Relaxed structures: P63/mmc MoS2(0001) on P21/c La2Si2O7(011)

10 cells of MoS2(0001) on 1 of La2Si2O7(011), with [1-100] along [100]; the film is strained by −0.5% and −1.5% in the plane and +1.1% along its normal. The learned potential PET-MAD placed the film on the substrate, for up to three pairs of terminations. DFT then relaxed up to 6 Å on each side of the interface, with the rest of the substrate held and the rest of the film rigid, and the same atoms of each slab alone.

The interface (24 La, 40 Mo, 84 O, 80 S and 24 Si atoms), relaxed in r2SCAN+rVV10:
252
Lattice="5.4243 0 0 -0.0936 15.7818 0 0 0 60.48" pbc="T T F"
La 4.159 8.813 7.485
La 4.361 2.788 7.69
O 2.598 10.458 7.702
O 1.254 2.454 7.918
O 0.51 7.665 8.143
O -0.059 10.707 8.061
O 4.003 0.796 8.303
La 3.93 12.674 8.694
Si 1.398 10.665 8.795
O 2.923 4.249 8.889
O 0.158 4.462 8.96
O 3.037 7.548 9.008
Si 1.486 3.535 9.093
Si 1.482 7.847 9.434
O 5.3 14.545 9.368
O 1.75 12.05 9.526
Si 4.056 15.571 9.551
O 2.789 14.564 9.684
O 1.398 9.43 9.864
La 4.201 5.778 10.335
O 1.453 2.929 10.636
O 0.997 6.945 10.668
O 4.534 12.316 10.781
O 4.272 0.711 10.899
La 1.281 13.653 11.275
O 3.96 10.018 11.855
Si 1.524 3.777 12.022
O 2.748 4.847 12.021
O 3.736 7.356 12.108
Si 4.138 11.605 12.168
O 0.158 4.639 12.302
Si 4.211 0.273 12.449
Si 3.972 8.756 12.845
O 2.79 12.223 12.834
O -0.082 15.005 12.799
O 2.753 15.262 12.876
La 1.401 6.818 13
O -0.044 11.924 13.164
O 1.871 2.879 13.314
O 4.497 1.539 13.405
O 5.337 8.669 13.74
O 2.748 8.839 13.948
La 4.075 3.812 14.139
La 1.358 0.878 14.298
La 4.066 13.662 14.572
La 1.349 10.728 14.731
O 2.677 5.701 14.922
O 0.087 5.87 15.13
O 0.927 13.001 15.465
O 3.553 11.661 15.556
O 0.044 2.616 15.706
La 4.023 7.722 15.87
O 2.634 2.317 16.036
Si 1.452 5.784 16.025
O 2.578 15.059 15.994
O -0.011 15.317 16.071
Si 1.214 14.267 16.42
O 5.299 9.881 16.527
Si 1.278 2.92 16.718
O 1.738 7.153 16.825
Si 3.943 10.743 16.821
O 2.71 9.691 16.931
O 1.448 4.509 17.027
La 4.108 0.986 17.511
O 1.217 13.835 17.982
O 0.888 2.108 18.054
O 4.537 7.585 18.096
O 4.113 11.64 18.168
La 1.317 8.707 18.639
O 3.976 5.184 19.123
O 2.715 0.002 19.219
O 3.686 2.54 19.325
Si 1.388 14.732 19.329
Si 4.147 6.773 19.432
O 0.031 15.594 19.623
Si 4.117 11.208 19.73
Si 3.973 3.909 20.125
O 2.79 7.377 20.114
O 5.342 10.158 20.079
O 2.753 10.415 20.156
La 1.401 1.971 20.28
O 5.38 7.077 20.444
O 1.778 13.814 20.594
O 4.404 12.474 20.685
O 5.337 3.823 21.02
O 2.748 3.993 21.228
La 3.982 14.747 21.419
La 1.264 11.813 21.578
La 4.066 8.816 21.852
La 1.349 5.881 22.011
O 2.677 0.854 22.202
O 0.087 1.024 22.41
O 0.927 8.154 22.745
O 3.553 6.814 22.836
O -0.049 13.551 22.986
La 4.023 2.875 23.15
Si 1.448 0.949 23.286
O 2.578 10.213 23.274
O -0.002 10.467 23.323
O 2.525 13.246 23.339
Si 1.213 9.418 23.703
O 5.275 5.068 23.857
O 1.687 2.357 24.016
Si 1.181 13.888 23.991
O 2.689 4.849 24.128
Si 3.906 5.926 24.132
O 1.369 15.479 24.303
La 4.043 11.839 24.829
O 1.141 8.986 25.268
O 0.753 13.181 25.372
O 4.424 2.785 25.484
O 3.967 6.781 25.52
La 1.229 3.944 25.777
O 4.073 0.313 26.325
O 2.537 10.926 26.447
O 3.522 13.466 26.53
Si 1.271 9.923 26.611
Si 3.926 1.903 26.732
O 0.027 10.955 26.786
O 2.358 2.181 27.101
Si 3.954 6.169 27.059
O 5.294 5.266 27.188
O 2.535 5.42 27.259
Si 3.905 14.806 27.323
La 1.404 12.821 27.451
O 1.424 8.977 27.906
O 4.853 2.133 28.043
O -0.087 14.689 28.095
O 4.153 7.256 28.245
La 1.118 6.913 28.411
O 2.697 14.985 28.412
La 1.199 0.878 28.562
S 2.841 7.303 31.248
S 0.12 8.888 31.226
S 2.826 10.473 31.219
S 0.107 12.054 31.232
S 2.888 1.01 31.301
S 0.16 2.583 31.294
S 2.856 4.149 31.267
S 0.133 5.715 31.276
S 2.811 13.631 31.255
S 0.078 15.213 31.293
Mo 1.058 4.158 32.85
Mo 3.743 5.736 32.827
Mo 1.027 7.321 32.818
Mo 3.733 8.897 32.792
Mo 1.018 10.466 32.791
Mo 3.716 12.043 32.804
Mo 1.001 13.622 32.826
Mo 3.693 15.201 32.843
Mo 1.069 1.008 32.865
Mo 3.773 2.591 32.854
S 2.885 0.998 34.418
S 0.159 2.587 34.424
S 2.863 4.172 34.415
S 0.134 5.752 34.394
S 2.84 7.331 34.378
S 0.115 8.902 34.366
S 2.822 10.464 34.362
S 0.102 12.028 34.371
S 2.81 13.605 34.394
S 0.082 15.19 34.41
S 1.063 1.009 37.505
S 3.766 2.587 37.505
S 1.045 4.166 37.505
S 3.747 5.744 37.505
S 1.026 7.322 37.505
S 3.729 8.9 37.505
S 1.007 10.478 37.505
S 3.71 12.056 37.505
S 0.988 13.635 37.505
S 3.691 15.213 37.505
Mo 2.875 1.007 39.069
Mo 0.154 2.585 39.069
Mo 2.857 4.163 39.069
Mo 0.135 5.742 39.069
Mo 2.838 7.32 39.069
Mo 0.117 8.898 39.069
Mo 2.819 10.476 39.069
Mo 0.098 12.054 39.069
Mo 2.801 13.632 39.069
Mo 0.079 15.211 39.069
S 1.065 1.008 40.633
S 3.768 2.586 40.633
S 1.046 4.165 40.633
S 3.749 5.743 40.633
S 1.027 7.321 40.633
S 3.73 8.899 40.633
S 1.008 10.477 40.633
S 3.711 12.056 40.633
S 0.99 13.634 40.633
S 3.693 15.212 40.633
S 2.875 1.004 43.781
S 0.153 2.582 43.781
S 2.856 4.16 43.781
S 0.134 5.739 43.781
S 2.837 7.317 43.781
S 0.116 8.895 43.781
S 2.818 10.473 43.781
S 0.097 12.051 43.781
S 2.8 13.629 43.781
S 0.078 15.208 43.781
Mo 1.063 1.007 45.344
Mo 3.766 2.585 45.344
Mo 1.044 4.163 45.344
Mo 3.747 5.742 45.344
Mo 1.026 7.32 45.344
Mo 3.729 8.898 45.344
Mo 1.007 10.476 45.344
Mo 3.71 12.054 45.344
Mo 0.988 13.632 45.344
Mo 3.691 15.211 45.344
S 2.874 1.005 46.908
S 0.153 2.583 46.908
S 2.855 4.161 46.908
S 0.134 5.74 46.908
S 2.837 7.318 46.908
S 0.115 8.896 46.908
S 2.818 10.474 46.908
S 0.096 12.052 46.908
S 2.799 13.63 46.908
S 0.078 15.209 46.908
S 1.067 1.003 49.961
S 3.77 2.581 49.961
S 1.048 4.16 49.961
S 3.751 5.738 49.961
S 1.03 7.316 49.961
S 3.732 8.894 49.961
S 1.011 10.472 49.961
S 3.714 12.05 49.961
S 0.992 13.629 49.961
S 3.695 15.207 49.961
Mo 2.879 1.003 51.524
Mo 0.157 2.581 51.524
Mo 2.86 4.159 51.524
Mo 0.139 5.738 51.524
Mo 2.841 7.316 51.524
Mo 0.12 8.894 51.524
Mo 2.823 10.472 51.524
Mo 0.101 12.05 51.524
Mo 2.804 13.629 51.524
Mo 0.083 15.207 51.524
S 1.067 1.003 53.088
S 3.77 2.581 53.088
S 1.049 4.16 53.088
S 3.752 5.738 53.088
S 1.03 7.316 53.088
S 3.733 8.894 53.088
S 1.011 10.472 53.088
S 3.714 12.051 53.088
S 0.993 13.629 53.088
S 3.695 15.207 53.088

The strained slab of P63/mmc MoS2(0001) alone (40 Mo and 80 S atoms), relaxed in r2SCAN+rVV10:
120
Lattice="5.4243 0 0 -0.0936 15.7818 0 0 0 35.84" pbc="T T F"
S 2.848 1.051 7.04
S 0.128 2.628 7.04
S 2.831 4.207 7.041
S 0.11 5.785 7.041
S 2.812 7.364 7.04
S 0.092 8.941 7.041
S 2.794 10.52 7.041
S 0.073 12.098 7.04
S 2.775 13.675 7.041
S 0.053 15.254 7.04
Mo 1.038 1.05 8.604
Mo 3.741 2.628 8.603
Mo 1.02 4.207 8.603
Mo 3.722 5.785 8.604
Mo 1.001 7.364 8.604
Mo 3.704 8.941 8.603
Mo 0.983 10.52 8.604
Mo 3.686 12.098 8.603
Mo 0.964 13.676 8.603
Mo 3.666 15.254 8.603
S 2.85 1.05 10.165
S 0.128 2.628 10.166
S 2.831 4.206 10.166
S 0.11 5.785 10.166
S 2.812 7.363 10.165
S 0.091 8.941 10.166
S 2.794 10.518 10.166
S 0.071 12.098 10.166
S 2.776 13.675 10.166
S 0.053 15.253 10.166
S 1.043 1.05 13.218
S 3.746 2.628 13.218
S 1.024 4.206 13.218
S 3.727 5.784 13.218
S 1.006 7.363 13.218
S 3.708 8.941 13.218
S 0.987 10.519 13.218
S 3.69 12.097 13.218
S 0.968 13.675 13.218
S 3.671 15.253 13.218
Mo 2.855 1.048 14.781
Mo 0.134 2.626 14.781
Mo 2.836 4.204 14.781
Mo 0.115 5.782 14.781
Mo 2.818 7.36 14.781
Mo 0.096 8.938 14.781
Mo 2.799 10.517 14.781
Mo 0.077 12.095 14.781
Mo 2.78 13.673 14.781
Mo 0.059 15.251 14.781
S 1.044 1.049 16.345
S 3.747 2.627 16.345
S 1.026 4.205 16.345
S 3.728 5.784 16.345
S 1.007 7.362 16.345
S 3.71 8.94 16.345
S 0.988 10.518 16.345
S 3.691 12.096 16.345
S 0.969 13.674 16.345
S 3.672 15.252 16.345
S 2.854 1.045 19.494
S 0.133 2.623 19.494
S 2.836 4.201 19.494
S 0.114 5.779 19.494
S 2.817 7.357 19.494
S 0.095 8.935 19.494
S 2.798 10.514 19.494
S 0.077 12.092 19.494
S 2.779 13.67 19.494
S 0.058 15.248 19.494
Mo 1.043 1.048 21.057
Mo 3.745 2.626 21.057
Mo 1.024 4.204 21.057
Mo 3.727 5.782 21.057
Mo 1.005 7.36 21.057
Mo 3.708 8.939 21.057
Mo 0.987 10.517 21.057
Mo 3.689 12.095 21.057
Mo 0.968 13.673 21.057
Mo 3.671 15.251 21.057
S 2.854 1.046 22.62
S 0.132 2.624 22.62
S 2.835 4.202 22.62
S 0.114 5.78 22.62
S 2.816 7.358 22.62
S 0.095 8.937 22.62
S 2.798 10.515 22.62
S 0.076 12.093 22.62
S 2.779 13.671 22.62
S 0.057 15.249 22.62
S 1.046 1.044 25.674
S 3.749 2.622 25.674
S 1.028 4.2 25.674
S 3.731 5.778 25.674
S 1.009 7.356 25.674
S 3.712 8.935 25.674
S 0.99 10.513 25.674
S 3.693 12.091 25.674
S 0.972 13.669 25.674
S 3.674 15.247 25.674
Mo 2.858 1.044 27.237
Mo 0.137 2.622 27.237
Mo 2.84 4.2 27.237
Mo 0.118 5.778 27.237
Mo 2.821 7.356 27.237
Mo 0.1 8.935 27.237
Mo 2.802 10.513 27.237
Mo 0.081 12.091 27.237
Mo 2.784 13.669 27.237
Mo 0.062 15.247 27.237
S 1.047 1.044 28.8
S 3.75 2.622 28.8
S 1.028 4.2 28.8
S 3.731 5.779 28.8
S 1.01 7.357 28.8
S 3.712 8.935 28.8
S 0.991 10.513 28.8
S 3.694 12.091 28.8
S 0.972 13.669 28.8
S 3.675 15.248 28.8
